Relaxed crystal structures

Bi4Te3 (R-3m), relaxed in PBEsol:
{"group": "R-3m", "cell": {"a": 4.438, "c": 41.282}, "sites": [["Bi", "6c", 0, 0, 0.1464], ["Bi", "6c", 0, 0, 0.2857], ["Te", "3a", 0, 0, 0], ["Te", "6c", 0, 0, 0.4225]]}

K6ZnBi5 (Pmmn), relaxed in r2SCAN+rVV10:
{"group": "Pmmn", "origin": 2, "cell": {"a": 5.477, "b": 15.207, "c": 11.477}, "sites": [["K", "2a", 0.25, 0.25, 0.1072], ["K", "2a", 0.25, 0.25, 0.7532], ["K", "4e", 0.25, 0.1181, 0.4393], ["K", "4e", 0.25, 0.518, 0.8153], ["Zn", "2b", 0.25, 0.75, 0.4615], ["Bi", "2b", 0.25, 0.75, 0.6927], ["Bi", "4e", 0.25, 0.6016, 0.3316], ["Bi", "4e", 0.25, 0.6504, 0.0812]]}

Pr5CuBi3 (P63/mcm), relaxed in r2SCAN+rVV10:
{"group": "P6_3/mcm", "cell": {"a": 9.659, "c": 6.585}, "sites": [["Pr", "4d", "1/3", "2/3", 0], ["Pr", "6g", 0.2559, 0, 0.25], ["Cu", "2b", 0, 0, 0], ["Bi", "6g", 0.6165, 0, 0.25]]}
